Relaxed structures: P4/nmm ThOSe(001) on P63/mmc WSe2(0001)

3 cells of ThOSe(001) on 5 of WSe2(0001), with [110] along [1-100]; the film is strained by +0.3% and −3.5% in the plane and +2.1% along its normal. The learned potential PET-MAD placed the film on the substrate, for up to three pairs of terminations. DFT then relaxed up to 6 Å on each side of the interface, with the rest of the substrate held and the rest of the film rigid, and the same atoms of each slab alone.

The interface (24 O, 64 Se, 24 Th and 20 W atoms), relaxed in r2SCAN+rVV10:
132
Lattice="0 5.7146 0 -8.2483 -2.8573 0 0 0 67.2" pbc="T T F"
Se -6.592 -1.912 6.992
Se -8.242 0.946 6.992
Se -4.942 0.946 6.992
Se -1.643 0.946 6.992
Se -3.293 3.803 6.992
W -8.245 -0.959 8.656
W -4.945 -0.959 8.656
W -6.595 1.898 8.656
W -3.296 1.898 8.656
W -1.646 4.755 8.656
Se -6.595 -1.912 10.316
Se -8.245 0.945 10.316
Se -4.945 0.945 10.316
Se -1.646 0.945 10.316
Se -3.296 3.802 10.316
Se -4.949 -0.952 13.632
Se -6.599 1.905 13.632
Se -3.299 1.905 13.632
Se 0 1.905 13.632
Se -1.65 4.762 13.632
W -6.599 -1.905 15.299
W -4.949 0.952 15.299
W -1.65 0.952 15.299
W -3.299 3.81 15.299
W 0 3.81 15.299
Se -4.949 -0.952 16.965
Se -6.599 1.905 16.965
Se -3.299 1.905 16.965
Se 0 1.905 16.965
Se -1.65 4.762 16.965
Se -6.599 -1.905 20.174
Se -4.949 0.952 20.174
Se -1.65 0.952 20.174
Se -3.299 3.81 20.174
Se 0 3.81 20.174
W -4.949 -0.952 21.84
W -6.599 1.905 21.84
W -3.299 1.905 21.84
W 0 1.905 21.84
W -1.65 4.762 21.84
Se -6.599 -1.905 23.506
Se -4.949 0.952 23.506
Se -1.65 0.952 23.506
Se -3.299 3.81 23.506
Se 0 3.81 23.506
Se -4.953 -0.964 26.735
Se -6.599 1.894 26.735
Se -3.304 1.898 26.732
Se 0.001 1.898 26.732
Se -1.652 4.757 26.732
W -6.602 -1.917 28.401
W -4.949 0.94 28.401
W -1.652 0.95 28.395
W -3.301 3.803 28.398
W -0.003 3.803 28.398
Se -4.953 -0.97 30.065
Se -6.599 1.887 30.065
Se -3.3 1.899 30.063
Se -0.003 1.9 30.063
Se -1.652 4.766 30.06
Se -7.17 -2.377 33.443
Se -4.421 0.481 33.443
Se -1.671 3.315 33.441
Th -7.17 0.471 34.772
Th -1.671 0.473 34.774
Th -4.421 3.328 34.772
O -5.795 -0.956 36.119
O -3.046 -0.958 36.116
O -5.796 1.901 36.119
O -3.046 1.9 36.121
O -0.297 1.9 36.121
O -0.297 4.757 36.117
Th -7.17 -2.386 37.465
Th -4.421 0.471 37.465
Th -1.671 3.328 37.466
Se -7.17 0.471 38.719
Se -1.671 0.471 38.719
Se -4.421 3.328 38.719
Se -7.17 -2.386 40.692
Se -4.421 0.471 40.692
Se -1.671 3.328 40.692
Th -7.17 0.471 41.947
Th -1.672 0.471 41.947
Th -4.421 3.328 41.947
O -5.797 -0.956 43.301
O -3.047 -0.957 43.3
O -5.797 1.901 43.3
O -3.047 1.901 43.301
O -0.298 1.901 43.3
O -0.298 4.758 43.301
Th -7.17 -2.385 44.653
Th -4.421 0.472 44.653
Th -1.672 3.33 44.653
Se -7.17 0.471 45.909
Se -1.671 0.471 45.909
Se -4.421 3.328 45.909
Se -7.17 -2.386 47.881
Se -4.421 0.471 47.881
Se -1.671 3.328 47.881
Th -7.17 0.471 49.137
Th -1.672 0.471 49.137
Th -4.421 3.328 49.137
O -5.797 -0.956 50.49
O -3.047 -0.957 50.49
O -5.797 1.901 50.49
O -3.047 1.901 50.49
O -0.298 1.901 50.49
O -0.298 4.758 50.49
Th -7.17 -2.385 51.843
Th -4.421 0.472 51.843
Th -1.672 3.33 51.843
Se -7.17 0.471 53.098
Se -1.671 0.471 53.098
Se -4.421 3.328 53.098
Se -7.17 -2.386 55.071
Se -4.421 0.471 55.071
Se -1.671 3.328 55.071
Th -7.17 0.471 56.303
Th -1.672 0.471 56.303
Th -4.421 3.328 56.303
O -5.794 -0.959 57.657
O -3.044 -0.957 57.655
O -5.793 1.901 57.655
O -3.044 1.899 57.657
O -0.294 1.901 57.655
O -0.295 4.756 57.657
Th -7.172 -2.389 58.978
Th -4.422 0.468 58.978
Th -1.673 3.326 58.978
Se -7.171 0.472 60.297
Se -1.673 0.472 60.297
Se -4.422 3.329 60.297

The strained slab of P4/nmm ThOSe(001) alone (24 O, 24 Se and 24 Th atoms), relaxed in r2SCAN+rVV10:
72
Lattice="0 5.7146 0 -8.2483 -2.8573 0 0 0 40.32" pbc="T T F"
Se -7.17 -2.401 6.695
Se -4.421 0.456 6.695
Se -1.672 3.313 6.695
Th -7.171 0.456 8.033
Th -1.672 0.456 8.033
Th -4.421 3.313 8.033
O -5.796 -0.973 9.381
O -3.046 -0.973 9.381
O -5.796 1.885 9.381
O -3.046 1.885 9.382
O -0.297 1.885 9.381
O -0.297 4.742 9.382
Th -7.17 -2.401 10.727
Th -4.421 0.456 10.727
Th -1.672 3.313 10.727
Se -7.17 0.456 11.984
Se -1.672 0.456 11.984
Se -4.421 3.313 11.984
Se -7.17 -2.401 13.956
Se -4.421 0.456 13.956
Se -1.672 3.313 13.956
Th -7.171 0.456 15.212
Th -1.672 0.456 15.212
Th -4.421 3.313 15.212
O -5.797 -0.971 16.565
O -3.047 -0.972 16.565
O -5.797 1.886 16.565
O -3.048 1.886 16.565
O -0.298 1.886 16.565
O -0.298 4.743 16.565
Th -7.171 -2.4 17.918
Th -4.421 0.457 17.918
Th -1.672 3.315 17.918
Se -7.17 0.456 19.173
Se -1.672 0.456 19.173
Se -4.421 3.313 19.173
Se -7.17 -2.401 21.146
Se -4.421 0.456 21.146
Se -1.672 3.313 21.146
Th -7.171 0.456 22.401
Th -1.672 0.456 22.401
Th -4.421 3.313 22.401
O -5.797 -0.971 23.755
O -3.047 -0.972 23.755
O -5.797 1.886 23.755
O -3.048 1.886 23.755
O -0.298 1.886 23.755
O -0.298 4.743 23.755
Th -7.171 -2.4 25.107
Th -4.421 0.457 25.107
Th -1.672 3.315 25.107
Se -7.17 0.456 26.363
Se -1.672 0.456 26.363
Se -4.421 3.313 26.363
Se -7.17 -2.401 28.335
Se -4.421 0.456 28.335
Se -1.672 3.313 28.335
Th -7.171 0.456 29.568
Th -1.672 0.456 29.568
Th -4.421 3.313 29.568
O -5.794 -0.974 30.921
O -3.044 -0.972 30.92
O -5.793 1.886 30.92
O -3.045 1.884 30.921
O -0.295 1.886 30.92
O -0.295 4.741 30.921
Th -7.172 -2.404 32.243
Th -4.423 0.453 32.243
Th -1.673 3.311 32.243
Se -7.172 0.457 33.561
Se -1.673 0.457 33.561
Se -4.422 3.314 33.561
